Relaxed structures: Pnma CaZrO3(010) on Fd-3m Ge(100)

1 cell of CaZrO3(010) on 2 of Ge(100), with [100] along [001]; the film is strained by +1.5% and −1.9% in the plane and +0.2% along its normal. The learned potential PET-MAD placed the film on the substrate, for up to three pairs of terminations. DFT then relaxed up to 6 Å on each side of the interface, with the rest of the substrate held and the rest of the film rigid, and the same atoms of each slab alone.

The interface (10 Ca, 32 Ge, 4 H, 30 O and 10 Zr atoms), relaxed in r2SCAN+rVV10:
86
Lattice="4.0008 4.0008 0 -4.0008 4.0008 0 0 0 56" pbc="T T F"
H -1.188 2.007 6.796
H 1.194 2.016 6.791
H -1.188 6.008 6.796
H 1.194 6.016 6.791
Ge 0.005 2.009 7.735
Ge 0.005 6.01 7.735
Ge 0.003 0.008 9.113
Ge 0.003 4.009 9.113
Ge -1.997 4.005 10.522
Ge 2.004 4.005 10.522
Ge -2 2.005 11.943
Ge 2.001 2.005 11.943
Ge 0 2 13.359
Ge 0 6.001 13.359
Ge 0 0 14.774
Ge 0 4.001 14.774
Ge -2 4.001 16.188
Ge 2 4.001 16.188
Ge -2 2 17.603
Ge 2 2 17.603
Ge 0 2 19.017
Ge 0 6.001 19.017
Ge 0 0 20.432
Ge 0 4.001 20.432
Ge -2 4.001 21.846
Ge 2 4.001 21.846
Ge -2 2 23.261
Ge 2 2 23.261
Ge -0.009 1.997 24.622
Ge 0.015 6 24.73
Ge 0.019 0.075 26.095
Ge 0.024 3.92 26.089
Ge -1.975 3.99 27.52
Ge 2.02 4.003 27.528
Ge -1.042 5.99 28.805
Ge 1.462 5.997 28.818
O -1.329 5.973 30.692
O -0.402 1.042 30.968
Ca -2.507 3.959 30.978
Ca 1.592 3.986 30.95
O -0.294 3.757 32.289
O 1.307 6.17 32.43
Zr -0.649 1.743 32.783
Zr -0.662 5.745 32.838
O 2.842 3.713 33.266
O -2.656 5.294 33.269
Ca -2.868 3.576 34.834
O -0.096 5.457 34.808
O -0.911 2.331 34.853
Ca 1.192 3.492 34.86
O 2.932 3.727 36.376
O -2.656 5.311 36.381
Zr -0.657 1.725 36.829
Zr -0.657 5.726 36.829
O -0.25 3.724 37.285
O 1.342 6.139 37.279
O -0.401 1.137 38.833
Ca -2.428 3.875 38.833
Ca 1.481 3.959 38.833
O -1.242 5.997 38.834
O -0.248 3.723 40.383
O 1.343 6.14 40.387
Zr -0.656 1.725 40.837
Zr -0.656 5.726 40.837
O 2.936 3.727 41.294
O -2.654 5.314 41.288
O -0.912 2.313 42.841
Ca 1.205 3.49 42.841
Ca -2.885 3.575 42.841
O -0.07 5.455 42.841
O 2.932 3.727 44.392
O -2.656 5.311 44.397
Zr -0.67 1.715 44.833
Zr -0.664 5.708 44.831
O -0.258 3.717 45.316
O 1.337 6.126 45.309
O -0.375 1.123 46.842
O -1.255 6.008 46.841
Ca -2.413 3.79 46.962
Ca 1.408 3.969 46.965
O -0.427 3.676 48.409
O 1.297 5.95 48.404
Zr -0.569 1.638 48.755
Zr -0.742 5.813 48.755
O 2.853 3.713 49.175
O -2.668 5.231 49.168

The strained slab of Pnma CaZrO3(010) alone (10 Ca, 30 O and 10 Zr atoms), relaxed in r2SCAN+rVV10:
50
Lattice="4.0008 4.0008 0 -4.0008 4.0008 0 0 0 32" pbc="T T F"
O -0.492 1.161 6.842
O -1.227 5.896 6.843
Ca 1.682 3.817 7.022
Ca -2.571 4.069 7.022
O -0.15 3.72 8.394
O 1.333 6.238 8.395
Zr -0.669 1.756 8.787
Zr -0.631 5.719 8.787
O 2.834 3.718 9.193
O -2.67 5.221 9.194
O -0.917 2.313 10.823
Ca 1.187 3.51 10.828
Ca -2.878 3.574 10.831
O -0.076 5.47 10.823
O 2.93 3.732 12.364
O -2.658 5.315 12.368
Zr -0.659 1.729 12.817
Zr -0.659 5.73 12.817
O -0.253 3.728 13.273
O 1.34 6.144 13.267
O -0.403 1.141 14.821
Ca -2.431 3.879 14.82
Ca 1.479 3.963 14.82
O -1.244 6.002 14.821
O -0.25 3.728 16.371
O 1.341 6.144 16.375
Zr -0.658 1.729 16.824
Zr -0.659 5.731 16.825
O 2.933 3.732 17.281
O -2.656 5.319 17.276
O -0.915 2.317 18.829
Ca 1.202 3.494 18.828
Ca -2.888 3.58 18.828
O -0.073 5.46 18.829
O 2.93 3.732 20.379
O -2.658 5.315 20.384
Zr -0.672 1.72 20.82
Zr -0.666 5.713 20.819
O -0.26 3.721 21.304
O 1.334 6.131 21.297
O -0.378 1.127 22.83
O -1.257 6.013 22.829
Ca -2.415 3.795 22.949
Ca 1.406 3.974 22.952
O -0.429 3.68 24.397
O 1.294 5.955 24.391
Zr -0.571 1.643 24.743
Zr -0.744 5.818 24.742
O 2.851 3.717 25.162
O -2.67 5.235 25.155

The interface (10 Ca, 32 Ge, 4 H, 30 O and 10 Zr atoms), relaxed in r2SCAN+rVV10:
86
Lattice="4.0008 4.0008 0 -4.0008 4.0008 0 0 0 56" pbc="T T F"
H -1.188 2.007 6.842
H 1.194 2.016 6.837
H -1.188 6.008 6.842
H 1.194 6.016 6.837
Ge 0.005 2.009 7.781
Ge 0.005 6.01 7.781
Ge 0.003 0.008 9.159
Ge 0.003 4.009 9.159
Ge -1.997 4.005 10.568
Ge 2.004 4.005 10.568
Ge -2 2.005 11.989
Ge 2.001 2.005 11.989
Ge 0 2 13.405
Ge 0 6.001 13.405
Ge 0 0 14.82
Ge 0 4.001 14.82
Ge -2 4.001 16.234
Ge 2 4.001 16.234
Ge -2 2 17.649
Ge 2 2 17.649
Ge 0 2 19.063
Ge 0 6.001 19.063
Ge 0 0 20.478
Ge 0 4.001 20.478
Ge -2 4.001 21.892
Ge 2 4.001 21.892
Ge -2 2 23.307
Ge 2 2 23.307
Ge 0.003 1.996 24.664
Ge -0.006 5.998 24.779
Ge -0.008 0.08 26.136
Ge -0.017 3.913 26.134
Ge -2.01 4.029 27.575
Ge 1.989 3.965 27.55
Ge 1.149 5.985 28.796
Ge -1.381 6.009 28.911
O 1.693 5.944 30.577
O 0.049 3.539 30.955
Zr 2.037 3.878 31.194
Zr -1.862 4.091 31.207
O 0.061 0.151 31.533
O -1.753 5.951 32.019
Ca 0.153 2.051 33.06
O -1.707 3.4 33.126
O 1.621 4.368 33.128
Ca 0.216 6.245 33.183
O 0.099 0.41 34.7
O -1.402 5.994 34.831
Zr -1.923 4.01 35.166
Zr 2.084 3.977 35.162
O 0.096 3.563 35.562
O 1.706 6 35.625
Ca -0.156 1.859 37.152
O 2.659 3.739 37.153
O -2.184 4.597 37.153
Ca -0.067 5.774 37.153
O 0.074 3.595 38.708
O 1.661 6.012 38.704
Zr -1.928 4.009 39.157
Zr 2.073 4.01 39.157
O 0.071 0.422 39.606
O -1.522 6.008 39.612
Ca 0.301 2.159 41.16
O -1.672 3.422 41.161
O 1.488 4.281 41.161
Ca 0.21 6.244 41.16
O 0.071 0.423 42.715
O -1.519 6.008 42.711
Zr -1.928 4.01 43.164
Zr 2.073 4.01 43.165
O 0.075 3.598 43.616
O 1.664 6.012 43.621
Ca -0.138 1.848 45.146
Ca -0.088 5.797 45.149
O 2.659 3.752 45.151
O -2.183 4.595 45.151
O 0.055 3.484 46.793
O 1.548 5.992 46.795
Zr -1.942 4.029 47.195
Zr 2.095 3.994 47.195
O 0.057 0.507 47.582
O -1.428 5.994 47.583
Ca 0.152 2.342 48.959
Ca 0.407 6.085 48.96
O -1.77 3.438 49.144
O 1.503 4.166 49.143

The strained slab of Pnma CaZrO3(010) alone (10 Ca, 30 O and 10 Zr atoms), relaxed in r2SCAN+rVV10:
50
Lattice="4.0008 4.0008 0 -4.0008 4.0008 0 0 0 32" pbc="T T F"
O 0.069 3.521 6.831
O 1.603 5.989 6.825
Zr -1.831 3.911 7.265
Zr 1.992 4.09 7.264
O 0.033 0.21 7.616
O -1.708 5.953 7.613
Ca 0.335 2.051 9.043
Ca 0.131 6.254 9.042
O -1.626 3.399 9.175
O 1.48 4.296 9.175
O 0.077 0.386 10.7
O -1.536 5.998 10.694
Zr -1.931 3.991 11.188
Zr 2.07 3.989 11.188
O 0.081 3.638 11.668
O 1.719 6.003 11.668
Ca -0.152 1.855 13.17
O 2.663 3.734 13.171
O -2.179 4.593 13.171
Ca -0.063 5.77 13.17
O 0.078 3.59 14.726
O 1.665 6.007 14.721
Zr -1.924 4.005 15.174
Zr 2.077 4.005 15.174
O 0.075 0.417 15.624
O -1.517 6.004 15.63
Ca 0.305 2.154 17.177
O -1.668 3.417 17.178
O 1.492 4.276 17.178
Ca 0.214 6.239 17.178
O 0.076 0.418 18.732
O -1.515 6.004 18.728
Zr -1.923 4.005 19.182
Zr 2.077 4.005 19.182
O 0.08 3.593 19.633
O 1.668 6.007 19.639
Ca -0.134 1.843 21.164
O 2.663 3.748 21.169
O -2.178 4.591 21.169
Ca -0.084 5.793 21.167
O 0.059 3.48 22.811
O 1.552 5.987 22.813
Zr -1.938 4.024 23.212
Zr 2.099 3.989 23.212
O 0.061 0.502 23.599
O -1.424 5.989 23.601
Ca 0.156 2.337 24.977
Ca 0.411 6.08 24.978
O -1.765 3.433 25.162
O 1.507 4.161 25.16
